Relaxed structures: Pbam PbZrO3(011) on I4/mmm Bi2O2Te(112)

1 cell of PbZrO3(011) on 2 of Bi2O2Te(112), with [100] along [1-10]; the film is strained by −3.4% and −4.3% in the plane and +3.4% along its normal. The learned potential PET-MAD placed the film on the substrate, for up to three pairs of terminations. DFT then relaxed up to 6 Å on each side of the interface, with the rest of the substrate held and the rest of the film rigid, and the same atoms of each slab alone.

The interface (36 Bi, 108 O, 24 Pb, 18 Te and 24 Zr atoms), relaxed in r2SCAN+rVV10:
210
Lattice="5.6281 0 0 0 13.8877 0 0 0 57.6" pbc="T T F"
Bi 2.813 0.49 6.808
Bi 2.813 7.434 6.808
Te 5.622 2.127 7.064
Te 5.622 9.071 7.064
O 1.483 5.734 7.242
O 4.141 5.734 7.242
O 1.483 12.678 7.242
O 4.141 12.678 7.242
Bi 2.811 4.105 7.939
Bi 2.811 11.049 7.939
Bi 5.626 6.269 8.771
Bi 5.626 13.213 8.771
Te 2.813 1.046 9.693
O 1.426 4.499 9.706
O 4.198 4.499 9.704
Te 2.813 7.99 9.693
O 1.426 11.443 9.706
O 4.198 11.443 9.704
Bi -0.001 2.866 10.432
Bi -0.001 9.81 10.432
Bi 2.814 5.064 11.478
Bi 2.814 12.008 11.478
O 1.407 3.371 12.266
O 4.221 3.371 12.266
Te 0 6.842 12.266
O 1.407 10.314 12.266
O 4.221 10.314 12.266
Te 0 13.786 12.266
Bi 2.814 1.677 13.055
Bi 2.814 8.621 13.055
Bi 0 3.924 14.051
Bi 0 10.868 14.051
O 1.407 2.23 14.839
O 4.221 2.23 14.839
Te 2.814 5.702 14.839
O 1.407 9.174 14.839
O 4.221 9.174 14.839
Te 2.814 12.646 14.839
Bi 0 0.536 15.627
Bi 0 7.48 15.627
Bi 2.814 2.784 16.623
Bi 2.814 9.727 16.623
O 1.407 1.09 17.412
O 4.221 1.09 17.412
Te 0 4.562 17.412
O 1.407 8.034 17.412
O 4.221 8.034 17.412
Te 0 11.505 17.412
Bi 2.814 6.34 18.2
Bi 2.814 13.284 18.2
Bi 0 1.643 19.196
Bi 0 8.587 19.196
Te 2.814 3.421 19.984
O 1.407 6.893 19.984
O 4.221 6.893 19.984
Te 2.814 10.365 19.984
O 1.407 13.837 19.984
O 4.221 13.837 19.984
Bi 0 5.199 20.773
Bi 0 12.143 20.773
Bi 2.814 0.503 21.769
Bi 2.814 7.447 21.769
Te 0 2.281 22.557
O 1.407 5.753 22.557
O 4.221 5.753 22.557
Te 0 9.225 22.557
O 1.407 12.697 22.557
O 4.221 12.697 22.557
Bi 2.816 4.059 23.363
Bi 2.811 11.002 23.355
Bi 5.609 6.327 24.297
Bi 0.018 13.276 24.295
Te 2.793 1.152 25.149
O 1.426 4.63 25.131
O 4.206 4.653 25.122
Te 2.841 8.095 25.147
O 1.424 11.596 25.115
O 4.209 11.572 25.122
Bi 0.044 2.95 26.05
Bi 5.573 9.889 26.026
Bi 2.815 5.29 26.809
Bi 2.806 12.234 26.796
Te 0.021 13.865 27.649
O 1.373 3.575 27.733
O 4.154 3.591 27.693
Te 5.62 6.918 27.664
O 1.457 10.532 27.679
O 4.242 10.493 27.709
Bi 2.951 2.198 28.742
Bi 2.67 9.14 28.706
Pb 0.112 4.137 29.624
Pb 5.521 11.106 29.602
O 4.797 2.054 29.934
O 0.805 9.04 29.992
O 3.223 10.548 30.332
O 2.451 3.605 30.395
Zr 0.068 0.383 30.645
Zr 5.573 7.341 30.644
O 3.797 6.466 30.852
O 1.86 13.421 30.934
O 1.179 6.123 31.474
O 4.499 13.043 31.563
Zr 2.843 4.926 31.949
Zr 2.824 11.815 31.94
O 0.475 1.53 32.229
O 5.195 8.269 32.43
Pb 2.82 8.359 32.367
Pb 2.831 1.34 32.465
O 1.067 11.031 32.657
O 4.474 4.107 32.929
O 3.846 10.6 33.229
O 1.646 4.07 33.349
O 3.132 6.472 33.67
Zr 0.011 9.739 33.836
O 2.675 13.103 33.805
Zr 0.096 2.75 33.88
Pb 5.578 6.097 33.893
Pb 0.192 13.053 33.905
O 1.708 1.627 34.532
O 4.439 1.387 34.7
O 1.55 8.66 34.737
O 4.33 8.757 35.212
O 5.619 11.147 35.398
Zr 2.896 0.359 35.606
Pb 2.75 3.835 35.588
Zr 2.868 7.306 35.617
Pb 3.053 10.762 35.65
O 0.335 3.517 35.832
O 4.503 6.09 36.128
O 1.693 5.84 36.373
O 1.252 13.389 36.594
O 4.068 13.133 36.831
O 2.609 1.821 37.133
Pb 5.525 8.47 37.311
Zr 0.08 11.923 37.347
Pb 0.196 1.503 37.376
Zr 0.049 4.982 37.356
O 2.979 8.11 37.575
O 4.268 10.502 37.841
O 1.461 10.625 38.069
O 4.264 3.928 38.374
O 1.444 4.029 38.603
O 0.169 6.433 38.867
Zr 2.893 2.619 39.095
Pb 2.709 6.068 39.125
Zr 2.863 9.559 39.085
Pb 3.012 13.037 39.071
O 5.419 12.723 39.309
O 1.26 1.4 39.608
O 4.069 1.159 39.854
O 4.498 8.696 40.077
O 1.682 8.457 40.313
O 3.151 11.025 40.61
Zr 0.083 0.295 40.836
Pb 0.238 3.782 40.795
Zr 0.053 7.236 40.824
Pb 5.563 10.703 40.852
O 2.77 3.424 41.053
O 1.492 5.816 41.318
O 4.299 5.938 41.548
O 1.481 13.116 41.857
O 4.306 13.24 42.08
O 5.592 1.743 42.349
Pb 2.75 8.35 42.545
Pb 3.053 1.389 42.607
Zr 2.896 4.874 42.563
Zr 2.868 11.821 42.574
O 0.335 8.032 42.79
O 4.503 10.605 43.085
O 1.693 10.355 43.33
O 1.252 4.017 43.551
O 4.068 3.76 43.788
O 2.609 6.336 44.091
Zr 0.08 2.55 44.304
Pb 0.196 6.018 44.333
Zr 0.049 9.497 44.314
Pb 5.525 12.985 44.268
O 2.979 12.625 44.532
O 4.19 1.164 44.678
O 1.381 1.199 45.166
O 4.329 8.343 45.35
O 1.471 8.517 45.478
Pb 3.008 3.693 45.94
O 0.213 10.887 45.875
Zr 2.857 7.102 46.027
Pb 2.708 10.732 45.953
Zr 2.921 0.164 46.061
O 5.384 3.347 46.252
O 1.119 6.04 46.565
O 4.788 13.348 46.701
O 3.996 5.594 46.753
O 1.919 12.715 47.16
O 3.255 1.561 47.62
Pb 0.152 8.238 47.598
Pb 0.072 1.312 47.749
Zr 0.02 4.838 47.889
Zr 0.11 11.877 47.854
O 2.718 7.948 48.031
O 4.091 10.78 48.316
O 1.766 4.034 48.568
O 1.142 10.388 48.913
O 5.362 6.416 49.124
O 4.677 3.527 49.218
Zr 2.887 9.544 49.223
Zr 2.938 2.656 49.253
O 0.164 13.261 49.361
Pb 3.398 6.454 50.122
O 2.29 1.395 50.61
Pb 1.876 13.209 50.649
O 3.408 8.537 50.792

The strained slab of Pbam PbZrO3(011) alone (72 O, 24 Pb and 24 Zr atoms), relaxed in r2SCAN+rVV10:
120
Lattice="5.6281 0 0 0 13.8877 0 0 0 35.84" pbc="T T F"
O 5.149 1.337 7.093
O 0.666 8.535 7.353
Pb 0.903 10.63 7.529
Pb 5.218 3.407 7.832
O 2.815 10.529 8.519
Zr 0.054 0.324 8.644
Zr 0.003 7.21 8.632
O 3.879 6.354 8.671
O 3.217 3.45 8.765
O 1.798 13.375 8.996
O 1.159 5.84 9.37
O 4.473 13.031 9.618
O 0.221 1.938 9.82
Zr 2.925 5.026 9.993
Zr 2.849 11.88 10.041
Pb 2.866 8.529 10.16
Pb 2.798 1.613 10.289
O 5.296 8.289 10.275
O 0.997 11.036 10.653
O 4.576 4.27 11.125
O 3.788 10.412 11.189
O 1.825 3.834 11.321
O 3.191 6.525 11.618
Zr 0.029 9.708 11.818
Zr 0.095 2.77 11.853
Pb 5.582 6.172 11.938
Pb 0.228 13.036 11.93
O 2.72 12.85 12.013
O 1.462 1.332 12.388
O 4.236 1.517 12.499
O 1.587 8.677 12.686
O 4.399 8.688 13.189
O 5.596 11.138 13.356
Pb 2.754 3.838 13.547
Zr 2.9 0.361 13.565
Zr 2.872 7.309 13.576
Pb 3.057 10.765 13.61
O 0.339 3.52 13.792
O 4.507 6.093 14.087
O 1.697 5.843 14.332
O 1.256 13.392 14.553
O 4.072 13.136 14.79
O 2.612 1.823 15.093
Pb 0.2 1.506 15.336
Zr 0.053 4.984 15.316
Pb 5.529 8.473 15.27
Zr 0.084 11.926 15.306
O 2.983 8.112 15.534
O 4.272 10.505 15.8
O 1.465 10.628 16.028
O 4.268 3.931 16.334
O 1.447 4.032 16.563
O 0.173 6.435 16.827
Zr 2.867 9.561 17.044
Pb 3.016 13.04 17.03
Zr 2.897 2.622 17.054
Pb 2.713 6.071 17.084
O 5.423 12.726 17.268
O 1.264 1.403 17.568
O 4.073 1.162 17.813
O 4.502 8.699 18.036
O 1.686 8.46 18.273
O 3.155 11.027 18.57
Zr 0.087 0.298 18.795
Pb 0.242 3.785 18.755
Zr 0.057 7.238 18.784
Pb 5.567 10.705 18.811
O 2.774 3.427 19.012
O 1.496 5.819 19.277
O 4.303 5.94 19.507
O 1.485 13.119 19.816
O 4.31 13.242 20.04
O 5.596 1.746 20.308
Zr 2.9 4.876 20.522
Pb 2.754 8.353 20.505
Zr 2.872 11.824 20.533
Pb 3.057 1.392 20.567
O 0.339 8.035 20.749
O 4.507 10.608 21.044
O 1.697 10.357 21.289
O 1.256 4.019 21.51
O 4.072 3.763 21.747
O 2.612 6.338 22.05
Pb 5.529 12.988 22.228
Zr 0.084 2.553 22.263
Pb 0.2 6.021 22.293
Zr 0.053 9.499 22.273
O 2.983 12.627 22.491
O 4.194 1.167 22.637
O 1.385 1.201 23.125
O 4.332 8.346 23.309
O 1.475 8.52 23.437
O 0.217 10.89 23.834
Pb 3.012 3.696 23.899
Pb 2.712 10.735 23.913
Zr 2.924 0.167 24.021
Zr 2.86 7.105 23.986
O 5.388 3.35 24.212
O 1.123 6.042 24.524
O 4 5.597 24.712
O 4.792 13.351 24.66
O 1.923 12.717 25.12
O 3.259 1.564 25.579
Pb 0.156 8.24 25.557
Pb 0.076 1.315 25.708
Zr 0.024 4.841 25.848
Zr 0.114 11.88 25.813
O 2.721 7.95 25.99
O 4.095 10.783 26.276
O 1.77 4.037 26.527
O 1.146 10.391 26.872
O 5.366 6.419 27.083
Zr 2.942 2.659 27.212
O 4.681 3.529 27.177
Zr 2.891 9.546 27.182
O 0.167 13.264 27.32
Pb 3.402 6.457 28.081
O 2.294 1.397 28.569
Pb 1.88 13.212 28.608
O 3.412 8.539 28.752
